Relaxed structures from a DFT study of Sc at the Σ11 (113)[1-10] symmetric tilt grain boundary in fcc Cu

They can include metastable forms and reference structures, such as a clean host or a free molecule. Learned potentials proposed many of the starting structures, and made any amorphous part.

A periodic cell (Cu175Sc), relaxed in r2SCAN with the first 24 atoms held:
176
Lattice="5.0567 -8.3857 0 5.0567 8.3857 0 0 0 24.0057" pbc="T T T"
Cu 5.689 -6.271 0
Cu 1.896 -2.078 0
Cu 4.424 -2.078 0
Cu 6.953 -2.078 0
Cu 3.16 2.115 0
Cu 5.689 2.115 0
Cu 8.217 2.115 0
Cu 4.424 6.308 0
Cu 3.16 -3.997 1.195
Cu 5.689 -3.997 1.195
Cu 1.896 0.196 1.195
Cu 4.425 0.196 1.195
Cu 6.953 0.196 1.195
Cu 9.481 0.196 1.195
Cu 3.16 4.389 1.195
Cu 5.689 4.389 1.195
Cu 3.16 -3.997 22.811
Cu 5.689 -3.997 22.811
Cu 1.896 0.196 22.811
Cu 4.425 0.196 22.811
Cu 6.953 0.196 22.811
Cu 9.481 0.196 22.811
Cu 3.16 4.389 22.811
Cu 5.689 4.389 22.811
Cu 4.423 -5.913 2.187
Cu 3.162 -1.719 2.195
Cu 5.693 -1.717 2.199
Cu 8.219 -1.719 2.204
Cu 1.899 2.474 2.195
Cu 4.427 2.475 2.195
Cu 6.961 2.472 2.186
Cu 5.688 6.669 2.199
Cu 4.429 -3.614 3.315
Cu 6.957 -3.612 3.326
Cu 0.635 0.575 3.32
Cu 3.166 0.575 3.314
Cu 5.697 0.574 3.318
Cu 8.223 0.574 3.324
Cu 4.428 4.775 3.326
Cu 6.956 4.773 3.316
Cu 5.68 -5.528 4.335
Cu 3.168 2.867 4.348
Cu 5.714 2.857 4.331
Cu 1.904 -1.33 4.36
Cu 4.433 -1.33 4.358
Cu 6.964 -1.329 4.376
Cu 8.225 2.858 4.356
Cu 4.43 7.056 4.377
Cu 3.17 -3.24 5.447
Cu 1.913 0.967 5.446
Cu 4.431 0.966 5.445
Cu 5.688 -3.22 5.456
Cu 6.962 0.972 5.47
Cu 9.495 0.972 5.471
Cu 3.17 5.153 5.488
Cu 5.708 5.164 5.457
Cu 4.427 -5.134 6.514
Cu 6.927 -5.145 6.465
Cu 3.173 -0.978 6.504
Cu 0.664 -0.907 6.514
Cu 5.683 -0.908 6.515
Cu 8.23 -0.918 6.529
Cu 4.476 3.237 6.462
Cu 6.975 3.251 6.512
Cu 5.721 -7.024 7.64
Cu 1.92 -2.846 7.615
Cu 4.427 -2.844 7.614
Cu 6.929 -2.78 7.597
Cu 3.178 1.261 7.592
Cu 5.688 1.361 7.639
Cu 8.232 1.357 7.632
Cu 4.476 5.606 7.596
Cu 3.177 -4.763 8.675
Cu 5.634 -4.759 8.682
Cu 1.907 -0.592 8.686
Cu 4.447 -0.593 8.685
Cu 6.97 -0.547 8.685
Cu 9.498 -0.547 8.686
Sc 3.179 3.619 8.71
Cu 5.779 3.624 8.681
Cu 4.437 -6.671 9.822
Cu 3.18 -2.488 9.803
Cu 5.719 -2.496 9.799
Cu 6.982 1.713 9.822
Cu 5.696 5.889 9.799
Cu 8.234 -2.406 9.865
Cu 1.875 1.647 9.857
Cu 4.487 1.647 9.856
Cu 4.418 -4.406 10.832
Cu 0.624 -0.251 10.838
Cu 5.735 -0.251 10.837
Cu 3.18 -0.233 10.825
Cu 6.999 3.979 10.83
Cu 6.894 -4.383 10.904
Cu 8.236 -0.162 10.854
Cu 4.523 4 10.904
Cu 5.706 -6.335 12.04
Cu 1.919 -2.135 12.018
Cu 4.451 -2.135 12.017
Cu 5.724 2.049 12.039
Cu 3.187 2.084 12.007
Cu 8.244 2.079 12.045
Cu 4.442 6.256 12.05
Cu 6.985 -2.129 12.05
Cu 4.459 -4.396 13.223
Cu 0.659 -0.212 13.222
Cu 3.185 -0.205 13.212
Cu 5.71 -0.212 13.222
Cu 8.242 -0.204 13.232
Cu 6.97 3.989 13.221
Cu 6.989 -4.405 13.268
Cu 4.44 3.98 13.267
Cu 4.45 -6.674 14.233
Cu 3.183 -2.48 14.224
Cu 5.71 -2.483 14.231
Cu 8.24 -2.476 14.249
Cu 1.921 1.704 14.231
Cu 4.444 1.704 14.232
Cu 6.973 1.712 14.234
Cu 5.713 5.903 14.23
Cu 3.181 -4.769 15.349
Cu 1.918 -0.58 15.349
Cu 4.443 -0.581 15.35
Cu 5.705 -4.775 15.363
Cu 6.968 -0.576 15.355
Cu 9.505 -0.577 15.355
Cu 3.182 3.608 15.374
Cu 5.714 3.611 15.364
Cu 5.706 -7.055 16.399
Cu 1.914 -2.859 16.394
Cu 4.441 -2.86 16.394
Cu 6.967 -2.86 16.401
Cu 3.177 1.329 16.399
Cu 5.704 1.331 16.401
Cu 8.234 1.335 16.394
Cu 4.445 5.525 16.401
Cu 4.437 -5.153 17.495
Cu 6.967 -5.154 17.499
Cu 0.647 -0.959 17.495
Cu 3.174 -0.958 17.493
Cu 5.701 -0.96 17.495
Cu 8.231 -0.958 17.492
Cu 4.441 3.232 17.501
Cu 6.97 3.233 17.497
Cu 3.172 -3.242 18.544
Cu 5.698 -3.245 18.548
Cu 1.907 0.949 18.549
Cu 4.435 0.949 18.55
Cu 6.964 0.949 18.548
Cu 9.49 0.948 18.547
Cu 3.171 5.143 18.548
Cu 5.702 5.142 18.549
Cu 5.696 -5.537 19.645
Cu 1.904 -1.343 19.645
Cu 4.432 -1.343 19.645
Cu 6.96 -1.343 19.644
Cu 3.169 2.849 19.647
Cu 5.698 2.85 19.646
Cu 8.226 2.85 19.647
Cu 4.432 7.042 19.644
Cu 4.428 -3.624 20.687
Cu 6.958 -3.625 20.686
Cu 0.636 0.568 20.686
Cu 3.165 0.568 20.688
Cu 5.693 0.568 20.686
Cu 8.222 0.568 20.687
Cu 4.429 4.761 20.686
Cu 6.959 4.762 20.687
Cu 4.428 -5.914 21.808
Cu 3.162 -1.722 21.81
Cu 5.691 -1.722 21.808
Cu 8.219 -1.722 21.808
Cu 1.898 2.471 21.808
Cu 4.427 2.471 21.81
Cu 6.954 2.472 21.809
Cu 5.69 6.664 21.808

A slab (Cu175Sc), relaxed in r2SCAN with the first 24 atoms held:
176
Lattice="5.0567 -8.3857 0 5.0567 8.3857 0 0 0 35.59" pbc="T T F"
Cu 3.157 -3.975 16.061
Cu 5.686 -3.975 16.061
Cu 1.893 0.218 16.061
Cu 4.422 0.218 16.061
Cu 6.95 0.218 16.061
Cu 9.479 0.218 16.061
Cu 3.157 4.411 16.061
Cu 5.686 4.411 16.061
Cu 5.686 -6.247 17.254
Cu 1.893 -2.054 17.254
Cu 4.422 -2.054 17.254
Cu 6.95 -2.054 17.254
Cu 3.158 2.139 17.254
Cu 5.686 2.139 17.254
Cu 8.214 2.139 17.254
Cu 4.422 6.332 17.254
Cu 3.157 -3.977 18.452
Cu 5.686 -3.977 18.452
Cu 1.893 0.216 18.452
Cu 4.422 0.216 18.452
Cu 6.95 0.216 18.452
Cu 9.479 0.216 18.452
Cu 3.157 4.409 18.452
Cu 5.686 4.409 18.452
Cu 4.448 -4.371 6.507
Cu 6.977 -4.371 6.507
Cu 0.656 -0.178 6.507
Cu 3.184 -0.178 6.507
Cu 5.712 -0.178 6.507
Cu 8.241 -0.178 6.507
Cu 4.448 4.015 6.507
Cu 6.977 4.015 6.506
Cu 4.448 -6.658 7.432
Cu 3.184 -2.465 7.431
Cu 5.712 -2.465 7.431
Cu 8.241 -2.465 7.431
Cu 1.92 1.728 7.432
Cu 4.448 1.728 7.431
Cu 6.977 1.728 7.431
Cu 5.713 5.92 7.431
Cu 3.182 -4.777 8.559
Cu 5.71 -4.777 8.559
Cu 1.918 -0.584 8.56
Cu 4.446 -0.584 8.559
Cu 6.974 -0.584 8.559
Cu 9.503 -0.584 8.56
Cu 3.182 3.609 8.559
Cu 5.71 3.609 8.559
Cu 5.707 -7.045 9.624
Cu 1.915 -2.852 9.624
Cu 4.443 -2.852 9.624
Cu 6.972 -2.852 9.624
Cu 3.179 1.341 9.624
Cu 5.707 1.341 9.624
Cu 8.236 1.341 9.624
Cu 4.443 5.534 9.624
Cu 4.439 -5.135 10.709
Cu 6.968 -5.135 10.709
Cu 0.647 -0.942 10.71
Cu 3.175 -0.942 10.709
Cu 5.704 -0.942 10.709
Cu 8.232 -0.942 10.709
Cu 4.439 3.251 10.709
Cu 6.968 3.251 10.709
Cu 3.17 -3.225 11.782
Cu 5.699 -3.225 11.782
Cu 1.906 0.968 11.782
Cu 4.434 0.968 11.783
Cu 6.963 0.968 11.782
Cu 9.491 0.968 11.782
Cu 3.17 5.161 11.782
Cu 5.699 5.161 11.782
Cu 5.695 -5.515 12.87
Cu 1.902 -1.323 12.871
Cu 4.431 -1.322 12.87
Cu 6.959 -1.323 12.87
Cu 3.167 2.87 12.87
Cu 5.695 2.871 12.869
Cu 8.223 2.87 12.87
Cu 4.43 7.063 12.871
Cu 4.427 -3.605 13.928
Cu 6.955 -3.605 13.928
Cu 0.634 0.588 13.928
Cu 3.163 0.588 13.928
Cu 5.691 0.588 13.928
Cu 8.219 0.588 13.928
Cu 4.427 4.781 13.928
Cu 6.955 4.781 13.928
Cu 4.425 -5.893 15.046
Cu 3.161 -1.7 15.046
Cu 5.689 -1.7 15.045
Cu 8.217 -1.7 15.046
Cu 1.897 2.493 15.045
Cu 4.425 2.493 15.045
Cu 6.953 2.493 15.045
Cu 5.689 6.685 15.046
Cu 4.425 -5.894 19.461
Cu 3.161 -1.701 19.46
Cu 5.689 -1.701 19.46
Cu 8.217 -1.702 19.46
Cu 1.896 2.491 19.461
Cu 4.424 2.492 19.462
Cu 6.954 2.492 19.461
Cu 5.689 6.684 19.461
Cu 4.43 -3.604 20.587
Cu 6.957 -3.604 20.587
Cu 0.637 0.589 20.59
Cu 3.163 0.589 20.587
Cu 5.693 0.588 20.582
Cu 8.223 0.588 20.587
Cu 4.428 4.781 20.587
Cu 6.958 4.781 20.587
Cu 5.696 -5.515 21.636
Cu 1.904 -1.323 21.634
Cu 4.432 -1.324 21.634
Cu 6.96 -1.324 21.634
Cu 3.164 2.871 21.637
Cu 5.695 2.87 21.633
Cu 8.227 2.87 21.637
Cu 4.431 7.063 21.634
Cu 3.173 -3.226 22.734
Cu 5.699 -3.226 22.737
Cu 1.906 0.969 22.738
Cu 4.435 0.968 22.724
Cu 6.962 0.968 22.723
Cu 9.491 0.969 22.737
Cu 3.168 5.161 22.734
Cu 5.699 5.16 22.731
Cu 4.44 -5.13 23.808
Cu 6.963 -5.13 23.809
Cu 0.645 -0.94 23.796
Cu 3.181 -0.939 23.796
Cu 5.703 -0.943 23.799
Cu 8.224 -0.939 23.796
Cu 4.437 3.254 23.798
Cu 6.967 3.254 23.796
Cu 5.706 -7.034 24.89
Cu 1.92 -2.849 24.88
Cu 4.446 -2.849 24.895
Cu 6.968 -2.848 24.895
Cu 3.182 1.347 24.881
Cu 5.707 1.334 24.864
Cu 8.231 1.347 24.881
Cu 4.437 5.536 24.881
Cu 1.93 -0.561 25.941
Cu 9.492 -0.562 25.941
Cu 3.184 -4.759 25.97
Cu 5.71 -4.761 25.992
Cu 4.448 -0.567 25.977
Cu 6.975 -0.568 25.977
Cu 3.18 3.626 25.971
Cu 5.71 3.617 25.953
Cu 3.181 -2.472 27.032
Cu 5.713 -2.49 27.047
Cu 8.245 -2.473 27.033
Cu 4.46 1.701 27.007
Cu 6.964 1.7 27.008
Cu 5.713 5.878 27.001
Cu 4.457 -6.679 27.057
Cu 1.909 1.708 27.057
Cu 0.658 -0.244 28.067
Cu 4.452 -4.381 28.189
Cu 6.974 -4.38 28.19
Cu 5.714 -0.174 28.173
Cu 3.17 -0.145 28.209
Cu 8.259 -0.146 28.208
Cu 4.46 4.048 28.152
Cu 6.966 4.046 28.151
Cu 1.915 -2.068 29.089
Cu 4.444 -2.086 29.09
Cu 6.986 -2.086 29.091
Cu 5.712 2.12 29.085
Cu 3.277 2.158 29.07
Cu 8.147 2.155 29.07
Cu 4.459 6.32 29.09
Sc 5.711 -6.463 29.475

A slab (Cu175Sc), relaxed in r2SCAN with the first 24 atoms held:
176
Lattice="5.0567 -8.3857 0 5.0567 8.3857 0 0 0 35.59" pbc="T T F"
Cu 3.157 -3.975 16.061
Cu 5.686 -3.975 16.061
Cu 1.893 0.218 16.061
Cu 4.422 0.218 16.061
Cu 6.95 0.218 16.061
Cu 9.479 0.218 16.061
Cu 3.157 4.411 16.061
Cu 5.686 4.411 16.061
Cu 5.686 -6.247 17.254
Cu 1.893 -2.054 17.254
Cu 4.422 -2.054 17.254
Cu 6.95 -2.054 17.254
Cu 3.158 2.139 17.254
Cu 5.686 2.139 17.254
Cu 8.214 2.139 17.254
Cu 4.422 6.332 17.254
Cu 3.157 -3.977 18.452
Cu 5.686 -3.977 18.452
Cu 1.893 0.216 18.452
Cu 4.422 0.216 18.452
Cu 6.95 0.216 18.452
Cu 9.479 0.216 18.452
Cu 3.157 4.409 18.452
Cu 5.686 4.409 18.452
Cu 4.448 -4.371 6.507
Cu 6.976 -4.371 6.507
Cu 0.656 -0.178 6.507
Cu 3.184 -0.178 6.507
Cu 5.712 -0.178 6.507
Cu 8.24 -0.178 6.507
Cu 4.448 4.015 6.507
Cu 6.976 4.015 6.507
Cu 4.448 -6.658 7.431
Cu 3.184 -2.465 7.431
Cu 5.713 -2.465 7.431
Cu 8.24 -2.465 7.431
Cu 1.92 1.728 7.431
Cu 4.448 1.727 7.432
Cu 6.976 1.727 7.431
Cu 5.713 5.92 7.431
Cu 3.182 -4.777 8.559
Cu 5.71 -4.777 8.559
Cu 1.918 -0.584 8.559
Cu 4.446 -0.584 8.559
Cu 6.974 -0.584 8.559
Cu 9.503 -0.584 8.56
Cu 3.182 3.609 8.559
Cu 5.71 3.609 8.56
Cu 5.707 -7.045 9.624
Cu 1.915 -2.852 9.624
Cu 4.443 -2.852 9.624
Cu 6.971 -2.852 9.624
Cu 3.179 1.341 9.624
Cu 5.707 1.341 9.624
Cu 8.236 1.341 9.624
Cu 4.443 5.534 9.624
Cu 4.439 -5.135 10.709
Cu 6.968 -5.135 10.709
Cu 0.647 -0.942 10.709
Cu 3.175 -0.942 10.709
Cu 5.704 -0.942 10.71
Cu 8.232 -0.942 10.709
Cu 4.44 3.251 10.71
Cu 6.968 3.251 10.709
Cu 3.17 -3.225 11.782
Cu 5.698 -3.225 11.782
Cu 1.906 0.968 11.782
Cu 4.434 0.968 11.783
Cu 6.963 0.968 11.782
Cu 9.491 0.968 11.782
Cu 3.17 5.161 11.782
Cu 5.698 5.161 11.782
Cu 5.695 -5.516 12.87
Cu 1.902 -1.323 12.87
Cu 4.431 -1.323 12.87
Cu 6.959 -1.323 12.871
Cu 3.166 2.87 12.87
Cu 5.695 2.87 12.87
Cu 8.223 2.87 12.87
Cu 4.431 7.063 12.87
Cu 4.427 -3.605 13.929
Cu 6.955 -3.605 13.928
Cu 0.634 0.588 13.928
Cu 3.162 0.588 13.928
Cu 5.691 0.588 13.929
Cu 8.219 0.588 13.928
Cu 4.427 4.781 13.928
Cu 6.955 4.781 13.928
Cu 4.425 -5.893 15.045
Cu 3.161 -1.7 15.045
Cu 5.689 -1.7 15.046
Cu 8.218 -1.7 15.046
Cu 1.897 2.493 15.046
Cu 4.425 2.493 15.045
Cu 6.953 2.493 15.046
Cu 5.689 6.686 15.045
Cu 4.425 -5.894 19.462
Cu 3.159 -1.701 19.459
Cu 5.689 -1.702 19.459
Cu 8.217 -1.701 19.459
Cu 1.896 2.492 19.462
Cu 4.423 2.491 19.463
Cu 6.952 2.491 19.458
Cu 5.69 6.684 19.46
Cu 4.43 -3.604 20.586
Cu 6.957 -3.604 20.587
Cu 0.637 0.589 20.588
Cu 3.163 0.589 20.588
Cu 5.692 0.588 20.587
Cu 8.223 0.588 20.586
Cu 4.427 4.78 20.587
Cu 6.957 4.781 20.588
Cu 5.697 -5.514 21.638
Cu 1.903 -1.323 21.634
Cu 4.432 -1.323 21.628
Cu 6.96 -1.325 21.63
Cu 3.165 2.872 21.639
Cu 5.695 2.868 21.632
Cu 8.225 2.868 21.631
Cu 4.431 7.062 21.629
Cu 3.174 -3.227 22.731
Cu 5.7 -3.224 22.736
Cu 1.906 0.973 22.739
Cu 4.433 0.969 22.735
Cu 6.963 0.963 22.729
Cu 9.493 0.969 22.734
Cu 3.168 5.163 22.737
Cu 5.695 5.159 22.732
Cu 4.444 -5.133 23.799
Cu 6.966 -5.119 23.814
Cu 0.643 -0.94 23.79
Cu 3.176 -0.94 23.789
Cu 5.704 -0.944 23.793
Cu 8.23 -0.943 23.793
Cu 6.966 3.247 23.786
Cu 4.432 3.251 23.8
Cu 5.716 -7.028 24.892
Cu 1.913 -2.857 24.874
Cu 4.445 -2.854 24.887
Cu 6.97 -2.847 24.904
Cu 5.706 1.341 24.88
Cu 8.236 1.342 24.88
Cu 3.167 1.358 24.892
Cu 4.439 5.531 24.889
Cu 3.179 -4.769 25.945
Cu 1.917 -0.587 25.935
Cu 4.432 -0.564 25.938
Cu 9.516 -0.563 25.938
Cu 5.713 3.616 25.946
Cu 5.723 -4.749 26.016
Cu 6.973 -0.561 25.958
Cu 3.169 3.637 26.014
Cu 4.462 -6.683 27.026
Cu 3.183 -2.521 27.031
Cu 5.712 -2.462 27.042
Cu 8.236 -2.462 27.044
Cu 4.432 1.701 27.025
Cu 6.976 1.707 27.03
Cu 5.71 5.864 27.032
Cu 1.919 1.68 27.075
Cu 0.676 -0.275 28.122
Cu 3.166 -0.274 28.119
Cu 5.657 -0.139 28.116
Cu 8.3 -0.139 28.117
Cu 4.381 -4.435 28.163
Cu 4.515 3.951 28.164
Cu 6.977 3.984 28.158
Sc 6.976 -4.281 28.633
Cu 1.922 -2.154 29.105
Cu 4.507 -2.146 29.101
Cu 5.737 2.082 29.117
Cu 8.218 2.082 29.118
Cu 4.392 6.238 29.1
Cu 5.639 -6.48 29.155
Cu 6.977 -1.77 29.205
Cu 3.259 1.906 29.154

A slab (Cu175Sc), relaxed in r2SCAN with the first 24 atoms held:
176
Lattice="5.0567 -8.3857 0 5.0567 8.3857 0 0 0 35.59" pbc="T T F"
Cu 3.157 -3.975 16.061
Cu 5.686 -3.975 16.061
Cu 1.893 0.218 16.061
Cu 4.422 0.218 16.061
Cu 6.95 0.218 16.061
Cu 9.479 0.218 16.061
Cu 3.157 4.411 16.061
Cu 5.686 4.411 16.061
Cu 5.686 -6.247 17.254
Cu 1.893 -2.054 17.254
Cu 4.422 -2.054 17.254
Cu 6.95 -2.054 17.254
Cu 3.158 2.139 17.254
Cu 5.686 2.139 17.254
Cu 8.214 2.139 17.254
Cu 4.422 6.332 17.254
Cu 3.157 -3.977 18.452
Cu 5.686 -3.977 18.452
Cu 1.893 0.216 18.452
Cu 4.422 0.216 18.452
Cu 6.95 0.216 18.452
Cu 9.479 0.216 18.452
Cu 3.157 4.409 18.452
Cu 5.686 4.409 18.452
Cu 4.449 -4.371 6.507
Cu 6.977 -4.371 6.507
Cu 0.656 -0.178 6.507
Cu 3.184 -0.179 6.507
Cu 5.713 -0.178 6.507
Cu 8.241 -0.178 6.507
Cu 4.448 4.014 6.507
Cu 6.977 4.015 6.507
Cu 4.448 -6.658 7.432
Cu 3.184 -2.466 7.432
Cu 5.713 -2.465 7.431
Cu 8.241 -2.465 7.431
Cu 1.92 1.728 7.431
Cu 4.449 1.727 7.432
Cu 6.977 1.727 7.433
Cu 5.713 5.92 7.432
Cu 3.182 -4.777 8.559
Cu 5.71 -4.777 8.559
Cu 1.918 -0.585 8.56
Cu 4.447 -0.585 8.559
Cu 6.975 -0.584 8.559
Cu 9.503 -0.584 8.56
Cu 3.182 3.608 8.559
Cu 5.71 3.609 8.559
Cu 5.708 -7.045 9.624
Cu 1.915 -2.852 9.624
Cu 4.444 -2.852 9.624
Cu 6.972 -2.852 9.624
Cu 3.179 1.34 9.624
Cu 5.708 1.34 9.625
Cu 8.236 1.341 9.625
Cu 4.443 5.533 9.624
Cu 4.44 -5.135 10.709
Cu 6.968 -5.135 10.709
Cu 0.647 -0.942 10.709
Cu 3.176 -0.942 10.71
Cu 5.704 -0.942 10.709
Cu 8.232 -0.942 10.709
Cu 4.44 3.25 10.709
Cu 6.968 3.251 10.709
Cu 3.171 -3.225 11.782
Cu 5.699 -3.225 11.782
Cu 1.906 0.968 11.782
Cu 4.434 0.967 11.782
Cu 6.963 0.968 11.783
Cu 9.492 0.967 11.782
Cu 3.17 5.16 11.782
Cu 5.699 5.16 11.782
Cu 5.695 -5.516 12.87
Cu 1.903 -1.323 12.87
Cu 4.431 -1.323 12.87
Cu 6.959 -1.323 12.871
Cu 3.167 2.87 12.87
Cu 5.695 2.87 12.87
Cu 8.224 2.87 12.87
Cu 4.43 7.063 12.87
Cu 4.427 -3.605 13.928
Cu 6.955 -3.605 13.928
Cu 0.635 0.588 13.928
Cu 3.163 0.588 13.928
Cu 5.691 0.588 13.928
Cu 8.22 0.588 13.928
Cu 4.427 4.781 13.928
Cu 6.955 4.781 13.928
Cu 4.425 -5.893 15.046
Cu 3.161 -1.7 15.045
Cu 5.689 -1.7 15.046
Cu 8.218 -1.7 15.046
Cu 1.897 2.492 15.045
Cu 4.425 2.493 15.046
Cu 6.954 2.493 15.045
Cu 5.689 6.686 15.045
Cu 4.427 -5.893 19.461
Cu 3.161 -1.701 19.46
Cu 5.691 -1.702 19.464
Cu 8.218 -1.702 19.463
Cu 1.897 2.493 19.463
Cu 4.424 2.493 19.462
Cu 6.954 2.494 19.46
Cu 5.69 6.684 19.459
Cu 4.432 -3.601 20.59
Cu 6.958 -3.605 20.595
Cu 0.637 0.59 20.585
Cu 3.166 0.59 20.585
Cu 5.7 0.588 20.578
Cu 8.218 0.589 20.579
Cu 4.428 4.785 20.59
Cu 6.958 4.783 20.588
Cu 5.698 -5.511 21.641
Cu 1.905 -1.321 21.632
Cu 4.435 -1.323 21.635
Cu 6.963 -1.324 21.641
Cu 3.169 2.875 21.641
Cu 5.698 2.873 21.631
Cu 8.226 2.873 21.631
Cu 4.433 7.063 21.636
Cu 3.172 -3.221 22.737
Cu 5.704 -3.221 22.748
Cu 1.908 0.977 22.722
Cu 4.453 0.964 22.71
Cu 6.966 0.965 22.733
Cu 9.478 0.965 22.713
Cu 3.172 5.164 22.749
Cu 5.702 5.165 22.737
Cu 4.43 -5.126 23.793
Cu 6.97 -5.135 23.825
Cu 0.656 -0.934 23.792
Cu 3.17 -0.935 23.792
Cu 5.701 -0.933 23.813
Cu 8.237 -0.934 23.812
Cu 6.969 3.244 23.792
Cu 4.452 3.259 23.792
Cu 5.677 -7.048 24.85
Cu 3.217 1.335 24.847
Cu 1.917 -2.881 24.892
Cu 4.426 -2.814 24.894
Cu 6.973 -2.825 24.906
Cu 5.717 1.34 24.894
Cu 8.23 1.341 24.894
Cu 4.465 5.574 24.895
Cu 5.673 -4.701 25.942
Cu 3.224 3.685 25.941
Cu 3.176 -4.772 25.971
Cu 1.922 -0.638 25.96
Cu 4.428 -0.564 26
Cu 6.977 -0.57 25.985
Cu 9.527 -0.562 26.001
Cu 5.721 3.612 25.97
Cu 4.396 -6.708 27.077
Cu 3.196 -2.526 27.075
Cu 5.724 -2.493 27.078
Cu 8.235 -2.494 27.078
Sc 1.929 1.739 27.123
Cu 4.518 1.679 27.078
Cu 6.984 1.68 27.057
Cu 5.709 5.86 27.074
Cu 4.479 -4.441 28.163
Cu 5.718 -0.21 28.197
Cu 8.251 -0.21 28.196
Cu 4.431 3.943 28.164
Cu 6.984 3.974 28.179
Cu 0.633 -0.261 28.269
Cu 3.224 -0.264 28.268
Cu 6.983 -4.307 28.355
Cu 1.926 -2.157 29.136
Cu 5.744 2.071 29.134
Cu 8.227 2.071 29.134
Cu 4.483 -2.191 29.152
Cu 6.984 -2.024 29.177
Cu 4.426 6.196 29.151
Cu 5.694 -6.306 29.28
Cu 3.221 2.079 29.284
